Relaxed surfaces of RuMgGa (I4mm)

Miller indices refer to the conventional cell with roughly a = 3.1 Å, c = 9.6 Å. A slab's termination, or an adsorbate's site, needn't be the most stable one. Unless it was free, the lattice is the bulk crystal's, which may come from another functional.

A (103) slab (4 Ga, 4 Mg and 4 Ru atoms), relaxed in RPBE with the first 6 atoms held:
12
Lattice="3.2396 0 0 -1.6198 6.7234 0 0 0 21.432" pbc="T T F"
Ga 0 1.705 9.449
Mg 1.62 4.163 9.676
Ru 0 6.47 9.744
Ga 1.62 6.087 11.688
Mg 1.62 1.822 11.914
Ru 0 4.129 11.983
Ga 0 4.019 7.095
Mg 1.62 6.559 7.372
Ru 1.62 2.166 7.607
Ru 0 1.675 14.024
Ga 1.62 3.591 13.965
Mg 0 6.221 14.184

A (103) slab (4 Ga, 4 Mg and 4 Ru atoms), relaxed in RPBE with the first 6 atoms held:
12
Lattice="3.2396 0 0 -1.6198 6.7234 0 0 0 21.432" pbc="T T F"
Ga 0 4.019 5.845
Mg 1.62 6.559 6.122
Ru 1.62 2.166 6.357
Ga 0 1.705 8.199
Mg 1.62 4.163 8.426
Ru 0 6.47 8.494
Mg 1.62 1.772 10.469
Ga 1.62 6.157 10.584
Ru 0 4.107 10.773
Ru 0 1.353 12.573
Ga 1.62 3.296 12.647
Mg 0 5.964 13.043

A (103) slab (4 Ga, 4 Mg and 4 Ru atoms), relaxed in RPBE with the first 6 atoms held:
12
Lattice="3.2396 0 0 -1.6198 6.7234 0 0 0 21.432" pbc="T T F"
Mg 0 6.221 5.997
Ru 0 1.675 6.158
Ga 1.62 3.591 6.217
Ru 0 4.129 8.199
Mg 1.62 1.822 8.268
Ga 1.62 6.087 8.494
Ru 0 6.518 10.449
Mg 1.62 4.196 10.523
Ga 0 1.772 10.66
Ru 1.62 2.196 12.536
Mg 1.62 6.611 12.786
Ga 0 4.039 13.077

A (103) slab with CO added as an adsorbate (1 C, 8 Ga, 8 Mg, 1 O and 8 Ru atoms), relaxed in RPBE with the first 12 atoms held:
26
Lattice="6.4791 0 0 -1.6198 6.7234 0 0 0 21.432" pbc="T T F"
Ga 0 4.019 5.845
Ga 3.24 4.019 5.845
Mg 1.62 6.559 6.122
Mg 4.859 6.559 6.122
Ru 1.62 2.166 6.357
Ru 4.859 2.166 6.357
Ga 0 1.705 8.199
Ga 3.24 1.705 8.199
Mg 1.62 4.163 8.426
Mg 4.859 4.163 8.426
Ru 0 6.47 8.494
Ru 3.24 6.47 8.494
Mg 1.63 1.811 10.51
Mg 4.847 1.79 10.514
Ga 4.88 6.1 10.459
Ga 1.601 6.179 10.541
Ru -0.003 4.078 10.808
Ru 3.238 4.173 10.802
Ru 3.222 1.478 12.608
Ga 4.814 3.416 12.669
Ga 1.661 3.459 12.683
Ru 0.016 1.545 12.832
Mg 0.017 6.079 12.892
Mg 3.225 6.118 12.875
C 0.026 0.781 14.53
O 0.031 0.42 15.655
